Relaxed structures from a DFT study of CH3CH(CH3)CH3 adsorbed on Ru(10-15)

They can include metastable forms and reference structures, such as a clean host or a free molecule. Learned potentials proposed many of the starting structures, and made any amorphous part.

A slab (C4H10Ru80), relaxed in rev-vdW-DF2 with the first 40 atoms held:
94
Lattice="12.5651 0 0 -1.1695 10.7792 0 0 0 25" pbc="T T F"
Ru 6.883 0.747 6
Ru 6.591 3.442 6
Ru 6.299 6.136 6
Ru 6.006 8.831 6
Ru 0.308 0.034 6.134
Ru 0.016 2.728 6.134
Ru -0.276 5.423 6.134
Ru -0.569 8.118 6.134
Ru 4.544 1.856 6.803
Ru 4.252 4.551 6.803
Ru 3.96 7.246 6.803
Ru 3.667 9.941 6.803
Ru 10.535 1.143 6.937
Ru 10.242 3.838 6.937
Ru 9.95 6.533 6.937
Ru 9.657 9.227 6.937
Ru 2.498 0.271 7.607
Ru 2.205 2.966 7.607
Ru 1.913 5.661 7.607
Ru 1.621 8.355 7.607
Ru 8.196 2.252 7.741
Ru 7.903 4.947 7.741
Ru 7.611 7.642 7.741
Ru 7.318 10.337 7.741
Ru 0.159 1.381 8.411
Ru -0.134 4.075 8.411
Ru -0.426 6.77 8.411
Ru -0.718 9.465 8.411
Ru 6.149 0.667 8.544
Ru 5.857 3.362 8.544
Ru 5.564 6.057 8.544
Ru 5.272 8.752 8.544
Ru 10.385 2.49 9.214
Ru 10.092 5.185 9.214
Ru 9.8 7.88 9.214
Ru 9.508 10.574 9.214
Ru 3.81 1.777 9.348
Ru 3.518 4.471 9.348
Ru 3.225 7.166 9.348
Ru 2.933 9.861 9.348
Ru 8.348 0.905 10.008
Ru 8.055 3.601 10.009
Ru 7.761 6.295 10.01
Ru 7.471 8.991 10.008
Ru 1.767 0.192 10.112
Ru 1.476 2.886 10.115
Ru 1.183 5.582 10.113
Ru 0.891 8.276 10.112
Ru 6.001 2.015 10.793
Ru 5.71 4.71 10.798
Ru 5.414 7.404 10.797
Ru 5.123 10.099 10.795
Ru 11.967 1.299 10.935
Ru 11.674 3.993 10.936
Ru 11.38 6.688 10.934
Ru 11.089 9.384 10.935
Ru 3.924 0.425 11.649
Ru 3.634 3.121 11.645
Ru 3.346 5.815 11.638
Ru 3.048 8.509 11.647
Ru 9.628 2.409 11.743
Ru 9.336 5.103 11.742
Ru 9.042 7.797 11.743
Ru 8.751 10.493 11.743
Ru 1.578 1.533 12.324
Ru 1.288 4.23 12.325
Ru 0.989 6.928 12.318
Ru 0.702 9.619 12.321
Ru 7.55 0.819 12.468
Ru 7.259 3.512 12.469
Ru 6.964 6.211 12.471
Ru 6.672 8.905 12.47
Ru 11.888 2.652 13.082
Ru 11.591 5.352 13.081
Ru 11.304 8.043 13.081
Ru 11.011 10.738 13.082
Ru 5.324 1.931 13.226
Ru 5.036 4.627 13.242
Ru 4.734 7.336 13.237
Ru 4.444 10.026 13.229
H 2.156 4.898 14.639
H 3.377 6.996 15.22
H 4.574 4.813 15.373
H 1.644 7.127 15.591
C 2.425 5.087 15.705
H 3.675 3.289 15.761
C 2.567 6.595 15.873
C 3.74 4.366 15.979
H 0.337 5.016 16.315
H 1.171 3.444 16.398
C 1.293 4.526 16.563
H 2.827 6.863 16.911
H 4.069 4.491 17.025
H 1.489 4.689 17.636

A slab (C4H10Ru80), relaxed in rev-vdW-DF2 with the first 40 atoms held:
94
Lattice="12.5651 0 0 -1.1695 10.7792 0 0 0 25" pbc="T T F"
Ru 6.883 0.747 6
Ru 6.591 3.442 6
Ru 6.299 6.136 6
Ru 6.006 8.831 6
Ru 0.308 0.034 6.134
Ru 0.016 2.728 6.134
Ru -0.276 5.423 6.134
Ru -0.569 8.118 6.134
Ru 4.544 1.856 6.803
Ru 4.252 4.551 6.803
Ru 3.96 7.246 6.803
Ru 3.667 9.941 6.803
Ru 10.535 1.143 6.937
Ru 10.242 3.838 6.937
Ru 9.95 6.533 6.937
Ru 9.657 9.227 6.937
Ru 2.498 0.271 7.607
Ru 2.205 2.966 7.607
Ru 1.913 5.661 7.607
Ru 1.621 8.355 7.607
Ru 8.196 2.252 7.741
Ru 7.903 4.947 7.741
Ru 7.611 7.642 7.741
Ru 7.318 10.337 7.741
Ru 0.159 1.381 8.411
Ru -0.134 4.075 8.411
Ru -0.426 6.77 8.411
Ru -0.718 9.465 8.411
Ru 6.149 0.667 8.544
Ru 5.857 3.362 8.544
Ru 5.564 6.057 8.544
Ru 5.272 8.752 8.544
Ru 10.385 2.49 9.214
Ru 10.092 5.185 9.214
Ru 9.8 7.88 9.214
Ru 9.508 10.574 9.214
Ru 3.81 1.777 9.348
Ru 3.518 4.471 9.348
Ru 3.225 7.166 9.348
Ru 2.933 9.861 9.348
Ru 8.347 0.904 10.007
Ru 8.054 3.601 10.008
Ru 7.762 6.297 10.007
Ru 7.471 8.991 10.007
Ru 1.768 0.193 10.113
Ru 1.474 2.888 10.116
Ru 1.182 5.579 10.115
Ru 0.891 8.274 10.113
Ru 6.003 2.015 10.794
Ru 5.708 4.71 10.795
Ru 5.418 7.405 10.794
Ru 5.126 10.1 10.795
Ru 11.975 1.301 10.939
Ru 11.691 3.995 10.948
Ru 11.39 6.688 10.94
Ru 11.09 9.383 10.936
Ru 3.929 0.425 11.646
Ru 3.634 3.12 11.648
Ru 3.342 5.816 11.648
Ru 3.051 8.512 11.646
Ru 9.624 2.408 11.723
Ru 9.332 5.102 11.722
Ru 9.044 7.796 11.739
Ru 8.751 10.494 11.739
Ru 1.582 1.532 12.324
Ru 1.294 4.229 12.329
Ru 0.996 6.925 12.324
Ru 0.708 9.618 12.318
Ru 7.552 0.822 12.47
Ru 7.258 3.515 12.471
Ru 6.966 6.208 12.47
Ru 6.674 8.905 12.47
Ru 11.892 2.639 13.109
Ru 11.597 5.363 13.109
Ru 11.309 8.065 13.079
Ru 11.02 10.717 13.078
Ru 5.325 1.941 13.23
Ru 5.033 4.637 13.231
Ru 4.738 7.331 13.23
Ru 4.446 10.025 13.231
H 10.451 2.492 14.684
H 10.158 5.196 14.686
H 12.201 2.777 15.285
H 11.927 5.293 15.285
C 11.124 2.657 15.571
C 10.85 5.178 15.573
H 8.537 3.651 15.795
H 11.062 1.728 16.157
H 10.591 6.071 16.159
C 10.629 3.878 16.351
C 9.15 3.717 16.71
H 8.98 2.803 17.297
H 11.221 3.942 17.283
H 8.787 4.574 17.298

A slab (C4H10Ru80), relaxed in rev-vdW-DF2 with the first 40 atoms held:
94
Lattice="12.5651 0 0 -1.1695 10.7792 0 0 0 25" pbc="T T F"
Ru 6.883 0.747 6
Ru 6.591 3.442 6
Ru 6.299 6.136 6
Ru 6.006 8.831 6
Ru 0.308 0.034 6.134
Ru 0.016 2.728 6.134
Ru -0.276 5.423 6.134
Ru -0.569 8.118 6.134
Ru 4.544 1.856 6.803
Ru 4.252 4.551 6.803
Ru 3.96 7.246 6.803
Ru 3.667 9.941 6.803
Ru 10.535 1.143 6.937
Ru 10.242 3.838 6.937
Ru 9.95 6.533 6.937
Ru 9.657 9.227 6.937
Ru 2.498 0.271 7.607
Ru 2.205 2.966 7.607
Ru 1.913 5.661 7.607
Ru 1.621 8.355 7.607
Ru 8.196 2.252 7.741
Ru 7.903 4.947 7.741
Ru 7.611 7.642 7.741
Ru 7.318 10.337 7.741
Ru 0.159 1.381 8.411
Ru -0.134 4.075 8.411
Ru -0.426 6.77 8.411
Ru -0.718 9.465 8.411
Ru 6.149 0.667 8.544
Ru 5.857 3.362 8.544
Ru 5.564 6.057 8.544
Ru 5.272 8.752 8.544
Ru 10.385 2.49 9.214
Ru 10.092 5.185 9.214
Ru 9.8 7.88 9.214
Ru 9.508 10.574 9.214
Ru 3.81 1.777 9.348
Ru 3.518 4.471 9.348
Ru 3.225 7.166 9.348
Ru 2.933 9.861 9.348
Ru 8.344 0.906 10.014
Ru 8.054 3.601 10.011
Ru 7.766 6.296 10.007
Ru 7.469 8.991 10.011
Ru 1.767 0.191 10.111
Ru 1.475 2.888 10.112
Ru 1.181 5.581 10.112
Ru 0.89 8.274 10.112
Ru 6 2.014 10.798
Ru 5.708 4.709 10.791
Ru 5.415 7.405 10.791
Ru 5.123 10.101 10.798
Ru 11.964 1.298 10.935
Ru 11.674 3.994 10.936
Ru 11.382 6.689 10.935
Ru 11.089 9.383 10.935
Ru 3.928 0.426 11.636
Ru 3.635 3.119 11.644
Ru 3.049 8.512 11.643
Ru 9.626 2.407 11.744
Ru 9.338 5.103 11.744
Ru 3.336 5.815 11.651
Ru 9.044 7.798 11.743
Ru 8.748 10.493 11.743
Ru 1.575 1.532 12.319
Ru 1.285 4.227 12.323
Ru 0.994 6.924 12.323
Ru 0.699 9.619 12.32
Ru 7.546 0.82 12.472
Ru 7.253 3.516 12.47
Ru 6.965 6.21 12.466
Ru 6.668 8.903 12.47
Ru 11.89 2.654 13.082
Ru 11.595 5.349 13.081
Ru 11.305 8.045 13.081
Ru 11.016 10.739 13.081
Ru 5.029 4.655 13.223
Ru 4.741 7.312 13.223
Ru 5.316 1.958 13.257
Ru 4.443 10.008 13.257
H 3.792 1.775 14.833
H 2.922 9.855 14.837
H 5.497 1.881 15.544
H 4.609 10.131 15.544
H 2.096 0.221 15.836
C 4.411 1.756 15.768
C 3.522 10.013 15.77
H 4.103 2.641 16.343
H 3.419 9.082 16.347
C 4.148 0.45 16.522
C 2.649 0.283 16.789
H 2.247 1.135 17.358
H 1.276 10.143 17.359
H 4.679 0.51 17.489

A slab (C4H10Ru80), relaxed in rev-vdW-DF2 with the first 40 atoms held:
94
Lattice="12.5651 0 0 -1.1695 10.7792 0 0 0 25" pbc="T T F"
Ru 6.883 0.747 6
Ru 6.591 3.442 6
Ru 6.299 6.136 6
Ru 6.006 8.831 6
Ru 0.308 0.034 6.134
Ru 0.016 2.728 6.134
Ru -0.276 5.423 6.134
Ru -0.569 8.118 6.134
Ru 4.544 1.856 6.803
Ru 4.252 4.551 6.803
Ru 3.96 7.246 6.803
Ru 3.667 9.941 6.803
Ru 10.535 1.143 6.937
Ru 10.242 3.838 6.937
Ru 9.95 6.533 6.937
Ru 9.657 9.227 6.937
Ru 2.498 0.271 7.607
Ru 2.205 2.966 7.607
Ru 1.913 5.661 7.607
Ru 1.621 8.355 7.607
Ru 8.196 2.252 7.741
Ru 7.903 4.947 7.741
Ru 7.611 7.642 7.741
Ru 7.318 10.337 7.741
Ru 0.159 1.381 8.411
Ru -0.134 4.075 8.411
Ru -0.426 6.77 8.411
Ru -0.718 9.465 8.411
Ru 6.149 0.667 8.544
Ru 5.857 3.362 8.544
Ru 5.564 6.057 8.544
Ru 5.272 8.752 8.544
Ru 10.385 2.49 9.214
Ru 10.092 5.185 9.214
Ru 9.8 7.88 9.214
Ru 9.508 10.574 9.214
Ru 3.81 1.777 9.348
Ru 3.518 4.471 9.348
Ru 3.225 7.166 9.348
Ru 2.933 9.861 9.348
Ru 8.347 0.905 10.007
Ru 8.054 3.601 10.007
Ru 7.762 6.297 10.007
Ru 7.471 8.991 10.008
Ru 1.768 0.194 10.113
Ru 1.473 2.888 10.116
Ru 1.181 5.578 10.116
Ru 0.891 8.273 10.113
Ru 6.002 2.015 10.794
Ru 5.708 4.71 10.795
Ru 5.418 7.405 10.794
Ru 5.127 10.1 10.795
Ru 11.975 1.299 10.938
Ru 11.692 3.996 10.946
Ru 11.39 6.69 10.938
Ru 11.089 9.383 10.938
Ru 3.928 0.425 11.646
Ru 3.634 3.12 11.648
Ru 3.341 5.816 11.648
Ru 3.051 8.511 11.646
Ru 9.623 2.409 11.727
Ru 9.331 5.101 11.726
Ru 9.043 7.795 11.74
Ru 8.75 10.495 11.741
Ru 1.583 1.53 12.322
Ru 1.298 4.229 12.327
Ru 0.998 6.927 12.322
Ru 0.708 9.619 12.318
Ru 7.552 0.823 12.47
Ru 7.258 3.515 12.47
Ru 6.966 6.208 12.469
Ru 6.674 8.905 12.47
Ru 11.888 2.639 13.104
Ru 11.594 5.363 13.104
Ru 11.308 8.066 13.078
Ru 11.019 10.717 13.078
Ru 5.324 1.942 13.23
Ru 5.032 4.636 13.231
Ru 4.737 7.331 13.23
Ru 4.446 10.025 13.231
H 10.481 2.584 14.921
H 10.206 5.123 14.92
H -0.231 2.727 15.127
H -0.517 5.381 15.128
C 11.325 2.687 15.639
C 11.053 5.203 15.639
H 11.35 1.765 16.237
H 10.879 6.11 16.237
C 11.172 3.944 16.499
H 0.723 4.173 16.947
H 10.229 3.842 17.067
C -0.233 4.069 17.488
H -0.161 3.181 18.133
H -0.354 4.951 18.134

A slab (C4H10Ru80), relaxed in rev-vdW-DF2 with the first 40 atoms held:
94
Lattice="12.5651 0 0 -1.1695 10.7792 0 0 0 25" pbc="T T F"
Ru 6.883 0.747 6
Ru 6.591 3.442 6
Ru 6.299 6.136 6
Ru 6.006 8.831 6
Ru 0.308 0.034 6.134
Ru 0.016 2.728 6.134
Ru -0.276 5.423 6.134
Ru -0.569 8.118 6.134
Ru 4.544 1.856 6.803
Ru 4.252 4.551 6.803
Ru 3.96 7.246 6.803
Ru 3.667 9.941 6.803
Ru 10.535 1.143 6.937
Ru 10.242 3.838 6.937
Ru 9.95 6.533 6.937
Ru 9.657 9.227 6.937
Ru 2.498 0.271 7.607
Ru 2.205 2.966 7.607
Ru 1.913 5.661 7.607
Ru 1.621 8.355 7.607
Ru 8.196 2.252 7.741
Ru 7.903 4.947 7.741
Ru 7.611 7.642 7.741
Ru 7.318 10.337 7.741
Ru 0.159 1.381 8.411
Ru -0.134 4.075 8.411
Ru -0.426 6.77 8.411
Ru -0.718 9.465 8.411
Ru 6.149 0.667 8.544
Ru 5.857 3.362 8.544
Ru 5.564 6.057 8.544
Ru 5.272 8.752 8.544
Ru 10.385 2.49 9.214
Ru 10.092 5.185 9.214
Ru 9.8 7.88 9.214
Ru 9.508 10.574 9.214
Ru 3.81 1.777 9.348
Ru 3.518 4.471 9.348
Ru 3.225 7.166 9.348
Ru 2.933 9.861 9.348
Ru 8.346 0.906 10.012
Ru 8.057 3.601 10.008
Ru 7.763 6.295 10.009
Ru 7.468 8.991 10.011
Ru 1.768 0.193 10.112
Ru 1.474 2.886 10.112
Ru 1.182 5.58 10.113
Ru 0.89 8.274 10.112
Ru 5.999 2.015 10.794
Ru 5.708 4.71 10.793
Ru 5.416 7.405 10.795
Ru 5.124 10.101 10.799
Ru 11.966 1.299 10.936
Ru 11.675 3.994 10.935
Ru 11.382 6.689 10.935
Ru 11.088 9.383 10.935
Ru 3.928 0.426 11.644
Ru 3.338 5.817 11.646
Ru 3.05 8.511 11.636
Ru 9.629 2.408 11.743
Ru 3.63 3.12 11.65
Ru 9.336 5.104 11.744
Ru 9.042 7.798 11.743
Ru 8.749 10.492 11.744
Ru 1.578 1.532 12.322
Ru 1.286 4.228 12.323
Ru 0.994 6.923 12.322
Ru 0.7 9.617 12.319
Ru 7.546 0.822 12.472
Ru 7.257 3.515 12.468
Ru 6.963 6.209 12.469
Ru 6.672 8.904 12.47
Ru 11.887 2.654 13.081
Ru 11.595 5.349 13.081
Ru 11.307 8.045 13.081
Ru 11.013 10.737 13.081
Ru 5.32 1.96 13.228
Ru 5.03 4.63 13.228
Ru 4.738 7.316 13.232
Ru 4.44 10.031 13.258
H 2.895 9.81 14.92
H 3.753 7.45 15.123
H 1.363 7.911 15.524
H 4.652 9.793 15.49
C 3.597 9.518 15.736
C 3.474 8.03 16.055
C 2.029 7.65 16.363
H 1.934 6.569 16.547
H 3.323 10.148 16.6
H 5.486 7.846 16.88
C 4.446 7.605 17.151
H 4.383 6.523 17.336
H 1.676 8.184 17.26
H 4.209 8.124 18.094
